Relaxed structures from a DFT study of the reaction Br* + H* → HBr(g) (recombinative desorption) at neighbouring atoms of two dimers in one row (Ge-Br and Ge-H) on otherwise H-covered Ge(001)-2×1

They can include metastable forms and reference structures, such as a clean host or a free molecule. Learned potentials proposed many of the starting structures, and made any amorphous part.

A slab (BrGe112H47), relaxed in r2SCAN+rVV10 with the first 64 atoms held:
160
Lattice="16.001 0 0 0 16.001 0 0 0 25" pbc="T T F"
H 2 0.829 6
H 6 0.829 6
H 10.001 0.829 6
H 14.001 0.829 6
H 2 3.171 6
H 6 3.171 6
H 10.001 3.171 6
H 14.001 3.171 6
H 2 4.829 6
H 6 4.829 6
H 10.001 4.829 6
H 14.001 4.829 6
H 2 7.171 6
H 6 7.171 6
H 10.001 7.171 6
H 14.001 7.171 6
H 2 8.83 6
H 6 8.83 6
H 10.001 8.83 6
H 14.001 8.83 6
H 2 11.172 6
H 6 11.172 6
H 10.001 11.172 6
H 14.001 11.172 6
H 2 12.83 6
H 6 12.83 6
H 10.001 12.83 6
H 14.001 12.83 6
H 2 15.172 6
H 6 15.172 6
H 10.001 15.172 6
H 14.001 15.172 6
Ge 2 2 7
Ge 6 2 7
Ge 10.001 2 7
Ge 14.001 2 7
Ge 2 6 7
Ge 6 6 7
Ge 10.001 6 7
Ge 14.001 6 7
Ge 2 10.001 7
Ge 6 10.001 7
Ge 10.001 10.001 7
Ge 14.001 10.001 7
Ge 2 14.001 7
Ge 6 14.001 7
Ge 10.001 14.001 7
Ge 14.001 14.001 7
Ge 0 2 8.414
Ge 4 2 8.414
Ge 8.001 2 8.414
Ge 12.001 2 8.414
Ge 0 6 8.414
Ge 4 6 8.414
Ge 8.001 6 8.414
Ge 12.001 6 8.414
Ge 0 10.001 8.414
Ge 4 10.001 8.414
Ge 8.001 10.001 8.414
Ge 12.001 10.001 8.414
Ge 0 14.001 8.414
Ge 4 14.001 8.414
Ge 8.001 14.001 8.414
Ge 12.001 14.001 8.414
Ge 4.032 0 9.823
Ge 7.969 0 9.823
Ge 12.032 0 9.823
Ge 15.97 0 9.823
Ge 4.029 3.999 9.821
Ge 7.969 4.001 9.823
Ge 12.033 4 9.822
Ge 15.97 4 9.822
Ge 4.03 8 9.822
Ge 7.969 8.001 9.822
Ge 12.034 8 9.823
Ge 15.97 8.001 9.823
Ge 4.029 12.002 9.821
Ge 7.969 12.001 9.823
Ge 12.033 12.001 9.822
Ge 15.97 12.001 9.822
Ge 2 0 11.149
Ge 2 4 11.15
Ge 10.001 3.999 11.148
Ge 10.001 8.001 11.148
Ge 2 12.001 11.15
Ge 10.001 12.002 11.148
Ge 10.001 0 11.15
Ge 2 8 11.151
Ge 6.001 0 11.321
Ge 14.001 0 11.321
Ge 5.997 3.996 11.317
Ge 14.002 3.999 11.32
Ge 5.999 8 11.319
Ge 14.002 8 11.323
Ge 5.997 12.004 11.317
Ge 14.002 12.002 11.32
Ge 2 2 12.512
Ge 10.001 2.001 12.514
Ge 2.001 6 12.514
Ge 10.005 6.001 12.513
Ge 2.001 10.001 12.513
Ge 10.005 10 12.513
Ge 2 14.001 12.512
Ge 10 14 12.514
Ge 6 2 12.784
Ge 14.001 2 12.784
Ge 5.989 5.997 12.776
Ge 14.005 5.998 12.783
Ge 5.989 10.004 12.776
Ge 14.005 10.003 12.783
Ge 6 14.001 12.784
Ge 14.001 14.001 12.784
Ge 0.119 2 14.073
Ge 3.881 2 14.073
Ge 8.118 2.001 14.073
Ge 11.883 2 14.073
Ge 0.12 6.001 14.074
Ge 3.88 6.001 14.076
Ge 8.106 5.973 14.059
Ge 11.889 5.995 14.075
Ge 0.121 10 14.073
Ge 3.88 10 14.076
Ge 8.106 10.029 14.059
Ge 11.889 10.006 14.075
Ge 0.119 14.001 14.073
Ge 3.881 14 14.073
Ge 8.118 14.001 14.073
Ge 11.883 14 14.073
Ge 0.753 0 15.333
Ge 3.248 0 15.333
Ge 8.752 0 15.334
Ge 11.248 0 15.334
Ge 0.753 4 15.334
Ge 3.249 3.999 15.336
Ge 8.754 3.995 15.344
Ge 11.248 3.999 15.339
Ge 0.757 8.001 15.334
Ge 3.253 8.001 15.34
Ge 8.766 8.001 15.267
Ge 11.271 8.001 15.334
Ge 0.754 12.001 15.334
Ge 3.249 12.001 15.336
Ge 8.753 12.006 15.344
Ge 11.248 12.002 15.339
H 0.216 -0.001 16.775
H 3.784 0.001 16.775
H 8.217 -0.001 16.775
H 11.784 0 16.776
H 0.216 3.999 16.775
H 3.785 4 16.777
H 8.209 4.004 16.78
H 11.785 4 16.78
H 0.216 8 16.774
H 3.789 8.001 16.78
H 11.749 8.001 16.794
H 0.216 12 16.775
H 3.786 12.002 16.777
H 8.208 11.996 16.779
H 11.785 12.002 16.78
Br 7.919 8 17.458

A slab (Ge112H48), relaxed in r2SCAN+rVV10 with the first 64 atoms held:
160
Lattice="16.001 0 0 0 16.001 0 0 0 25" pbc="T T F"
H 2 0.829 6
H 6 0.829 6
H 10.001 0.829 6
H 14.001 0.829 6
H 2 3.171 6
H 6 3.171 6
H 10.001 3.171 6
H 14.001 3.171 6
H 2 4.829 6
H 6 4.829 6
H 10.001 4.829 6
H 14.001 4.829 6
H 2 7.171 6
H 6 7.171 6
H 10.001 7.171 6
H 14.001 7.171 6
H 2 8.83 6
H 6 8.83 6
H 10.001 8.83 6
H 14.001 8.83 6
H 2 11.172 6
H 6 11.172 6
H 10.001 11.172 6
H 14.001 11.172 6
H 2 12.83 6
H 6 12.83 6
H 10.001 12.83 6
H 14.001 12.83 6
H 2 15.172 6
H 6 15.172 6
H 10.001 15.172 6
H 14.001 15.172 6
Ge 2 2 7
Ge 6 2 7
Ge 10.001 2 7
Ge 14.001 2 7
Ge 2 6 7
Ge 6 6 7
Ge 10.001 6 7
Ge 14.001 6 7
Ge 2 10.001 7
Ge 6 10.001 7
Ge 10.001 10.001 7
Ge 14.001 10.001 7
Ge 2 14.001 7
Ge 6 14.001 7
Ge 10.001 14.001 7
Ge 14.001 14.001 7
Ge 0 2 8.414
Ge 4 2 8.414
Ge 8.001 2 8.414
Ge 12.001 2 8.414
Ge 0 6 8.414
Ge 4 6 8.414
Ge 8.001 6 8.414
Ge 12.001 6 8.414
Ge 0 10.001 8.414
Ge 4 10.001 8.414
Ge 8.001 10.001 8.414
Ge 12.001 10.001 8.414
Ge 0 14.001 8.414
Ge 4 14.001 8.414
Ge 8.001 14.001 8.414
Ge 12.001 14.001 8.414
Ge 4.032 0 9.822
Ge 7.969 0 9.822
Ge 12.032 0 9.822
Ge 15.97 0 9.822
Ge 4.032 4 9.822
Ge 7.969 4 9.822
Ge 12.032 4 9.822
Ge 15.97 4 9.822
Ge 4.032 8 9.822
Ge 7.969 8 9.822
Ge 12.032 8 9.822
Ge 15.97 8.001 9.822
Ge 4.032 12.001 9.822
Ge 7.969 12.001 9.822
Ge 12.033 12.001 9.822
Ge 15.97 12.001 9.822
Ge 2 0 11.149
Ge 10.001 0 11.149
Ge 2 4 11.149
Ge 10.001 4.001 11.149
Ge 2 8 11.149
Ge 10.001 8 11.149
Ge 2 12 11.149
Ge 10.001 12 11.148
Ge 6 0 11.32
Ge 14.001 0 11.32
Ge 6 4 11.32
Ge 14.001 4 11.32
Ge 6.001 8 11.32
Ge 14.001 8 11.32
Ge 6.001 12 11.32
Ge 14.001 12 11.32
Ge 2 2 12.512
Ge 10.001 2.001 12.512
Ge 2 6 12.512
Ge 10 6 12.513
Ge 2 10 12.512
Ge 10.001 10 12.512
Ge 2 14.001 12.511
Ge 10.001 14 12.511
Ge 6 2 12.782
Ge 14.001 2 12.782
Ge 6.001 6 12.782
Ge 14.001 6 12.783
Ge 6.001 10 12.782
Ge 14.001 10 12.782
Ge 6.001 14.001 12.782
Ge 14.001 14 12.782
Ge 0.118 2 14.071
Ge 3.882 2 14.071
Ge 8.119 2.001 14.071
Ge 11.883 2 14.071
Ge 0.118 6 14.071
Ge 3.882 6 14.071
Ge 8.119 6 14.073
Ge 11.883 6 14.072
Ge 0.119 10 14.072
Ge 3.883 10 14.071
Ge 8.119 10 14.071
Ge 11.883 10 14.071
Ge 0.118 14.001 14.071
Ge 3.882 14 14.071
Ge 8.119 14.001 14.07
Ge 11.883 14 14.07
Ge 0.753 0 15.332
Ge 3.248 0 15.331
Ge 8.753 0 15.331
Ge 11.249 -0.001 15.331
Ge 0.753 4 15.332
Ge 3.248 4 15.332
Ge 8.753 4 15.333
Ge 11.249 4 15.333
Ge 0.753 8 15.332
Ge 3.248 8 15.332
Ge 8.753 8 15.335
Ge 11.249 8.001 15.333
Ge 0.753 12 15.332
Ge 3.248 12 15.332
Ge 8.754 12 15.33
Ge 11.249 12.001 15.332
H 0.217 -0.001 16.774
H 3.784 0 16.774
H 8.217 0 16.773
H 11.784 0 16.773
H 0.217 3.999 16.775
H 3.783 4.001 16.774
H 8.218 3.999 16.775
H 11.784 4 16.776
H 0.217 8 16.774
H 3.785 8 16.774
H 8.217 8 16.777
H 11.785 8.001 16.775
H 0.218 12 16.774
H 3.783 12.001 16.774
H 8.218 12 16.772
H 11.784 12.001 16.775

A slab (Ge112H46), relaxed in r2SCAN+rVV10 with the first 64 atoms held:
158
Lattice="16.001 0 0 0 16.001 0 0 0 25" pbc="T T F"
H 2 0.829 6
H 6 0.829 6
H 10.001 0.829 6
H 14.001 0.829 6
H 2 3.171 6
H 6 3.171 6
H 10.001 3.171 6
H 14.001 3.171 6
H 2 4.829 6
H 6 4.829 6
H 10.001 4.829 6
H 14.001 4.829 6
H 2 7.171 6
H 6 7.171 6
H 10.001 7.171 6
H 14.001 7.171 6
H 2 8.83 6
H 6 8.83 6
H 10.001 8.83 6
H 14.001 8.83 6
H 2 11.172 6
H 6 11.172 6
H 10.001 11.172 6
H 14.001 11.172 6
H 2 12.83 6
H 6 12.83 6
H 10.001 12.83 6
H 14.001 12.83 6
H 2 15.172 6
H 6 15.172 6
H 10.001 15.172 6
H 14.001 15.172 6
Ge 2 2 7
Ge 6 2 7
Ge 10.001 2 7
Ge 14.001 2 7
Ge 2 6 7
Ge 6 6 7
Ge 10.001 6 7
Ge 14.001 6 7
Ge 2 10.001 7
Ge 6 10.001 7
Ge 10.001 10.001 7
Ge 14.001 10.001 7
Ge 2 14.001 7
Ge 6 14.001 7
Ge 10.001 14.001 7
Ge 14.001 14.001 7
Ge 0 2 8.414
Ge 4 2 8.414
Ge 8.001 2 8.414
Ge 12.001 2 8.414
Ge 0 6 8.414
Ge 4 6 8.414
Ge 8.001 6 8.414
Ge 12.001 6 8.414
Ge 0 10.001 8.414
Ge 4 10.001 8.414
Ge 8.001 10.001 8.414
Ge 12.001 10.001 8.414
Ge 0 14.001 8.414
Ge 4 14.001 8.414
Ge 8.001 14.001 8.414
Ge 12.001 14.001 8.414
Ge 4.03 0 9.821
Ge 7.969 0 9.822
Ge 12.034 -0.001 9.822
Ge 15.971 0.001 9.821
Ge 4.03 4 9.821
Ge 7.968 4.001 9.821
Ge 12.034 4.001 9.822
Ge 15.971 4 9.821
Ge 4.031 8 9.822
Ge 7.969 8.002 9.825
Ge 12.033 8.003 9.827
Ge 15.971 8 9.821
Ge 4.031 12.001 9.821
Ge 7.97 12 9.825
Ge 12.033 11.998 9.827
Ge 15.971 12.001 9.821
Ge 2 0 11.149
Ge 10 0.002 11.146
Ge 2 4 11.149
Ge 10 3.998 11.146
Ge 2.001 8 11.148
Ge 2.001 12.001 11.148
Ge 9.997 8.003 11.158
Ge 9.997 11.999 11.158
Ge 5.999 0.003 11.316
Ge 14.005 0.002 11.318
Ge 5.999 3.997 11.316
Ge 14.004 3.999 11.318
Ge 5.999 7.998 11.32
Ge 14.005 7.999 11.321
Ge 6 12.003 11.319
Ge 14.005 12.003 11.321
Ge 2.001 2 12.512
Ge 10.002 2 12.509
Ge 2.001 6 12.511
Ge 10.011 6.003 12.513
Ge 2.003 10 12.51
Ge 10.03 10.001 12.54
Ge 2.001 14.001 12.511
Ge 10.011 13.999 12.514
Ge 6.001 2 12.78
Ge 14.003 2 12.782
Ge 5.998 5.997 12.778
Ge 14.007 5.997 12.78
Ge 5.995 10.001 12.78
Ge 14.015 10.001 12.781
Ge 5.998 14.004 12.778
Ge 14.007 14.004 12.78
Ge 0.119 2 14.072
Ge 3.884 2 14.07
Ge 8.12 2 14.064
Ge 11.884 2 14.068
Ge 0.121 6 14.072
Ge 3.883 5.998 14.07
Ge 8.112 5.999 14.069
Ge 11.894 5.996 14.073
Ge 0.126 10.001 14.072
Ge 3.882 10.001 14.07
Ge 8.099 10 14.088
Ge 11.918 10.001 14.095
Ge 0.121 14.001 14.071
Ge 3.883 14.002 14.069
Ge 8.112 14.002 14.068
Ge 11.895 14.005 14.073
Ge 0.755 0 15.332
Ge 3.25 0.001 15.331
Ge 8.752 0.002 15.324
Ge 11.248 0.002 15.331
Ge 0.755 4 15.333
Ge 3.25 3.999 15.332
Ge 8.753 3.998 15.324
Ge 11.247 3.998 15.331
Ge 0.757 7.999 15.332
Ge 3.252 7.999 15.331
Ge 11.262 7.996 15.334
Ge 0.757 12.002 15.332
Ge 3.252 12.002 15.331
Ge 11.263 12.006 15.334
Ge 8.743 7.996 15.352
Ge 8.745 12.005 15.35
H 0.219 -0.001 16.774
H 3.787 0 16.773
H 8.214 0.006 16.765
H 11.782 0.005 16.773
H 0.219 4 16.776
H 3.787 4.001 16.774
H 8.216 3.993 16.766
H 11.781 3.996 16.773
H 0.222 7.999 16.774
H 3.791 8 16.772
H 11.811 7.983 16.772
H 0.223 12 16.775
H 3.789 12.002 16.772
H 11.811 12.02 16.772
